Relaxed surfaces of SnGeO4 (Cmmm)

Miller indices refer to the conventional cell with roughly a = 6.5 Å, b = 6.4 Å, c = 3.0 Å. A slab's termination, or an adsorbate's site, needn't be the most stable one. Unless it was free, the lattice is the bulk crystal's, which may come from another functional.

A (010) slab (5 Ge, 20 O and 5 Sn atoms), relaxed in r2SCAN:
30
Lattice="3.0432 0 0 0 6.4283 0 0 0 29.7688" pbc="T T F"
O 0 0 7.08
Ge 1.522 0 8.111
O 1.522 1.942 8.145
O 1.522 4.487 8.145
Sn 0 3.214 8.464
O 0 0 9.503
O 0 3.214 10.451
Sn 0 0 11.552
O 1.522 1.356 11.623
O 1.522 5.072 11.623
Ge 1.522 3.214 11.677
O 0 3.214 12.831
O 0 0 13.67
Ge 1.522 0 14.884
O 1.522 1.88 14.884
Sn 0 3.214 14.884
O 1.522 4.548 14.884
O 0 0 16.099
O 0 3.214 16.938
O 1.522 1.356 18.145
Ge 1.522 3.214 18.092
O 1.522 5.072 18.145
Sn 0 0 18.217
O 0 3.214 19.318
O 0 0 20.266
Sn 0 3.214 21.305
O 1.522 1.942 21.624
O 1.522 4.487 21.624
Ge 1.522 0 21.658
O 0 0 22.688

A (100) slab (5 Ge, 20 O and 5 Sn atoms), relaxed in r2SCAN:
30
Lattice="3.0432 0 0 0 6.5444 0 0 0 29.8166" pbc="T T F"
O 1.522 0 7.092
Sn 0 0 8.305
O 0 2.122 8.352
O 0 4.422 8.352
Ge 1.522 3.272 8.599
O 1.522 0 9.786
O 1.522 3.272 10.387
Ge 1.522 0 11.634
O 0 1.215 11.686
Sn 0 3.272 11.749
O 0 5.329 11.686
O 1.522 3.272 13.051
O 1.522 0 13.552
Sn 0 0 14.908
O 0 2.077 14.908
Ge 1.522 3.272 14.908
O 0 4.468 14.908
O 1.522 0 16.264
O 1.522 3.272 16.765
O 0 1.215 18.131
Sn 0 3.272 18.067
O 0 5.329 18.131
Ge 1.522 0 18.183
O 1.522 3.272 19.429
O 1.522 0 20.03
Ge 1.522 3.272 21.218
Sn 0 0 21.511
O 0 2.122 21.465
O 0 4.422 21.465
O 1.522 0 22.724
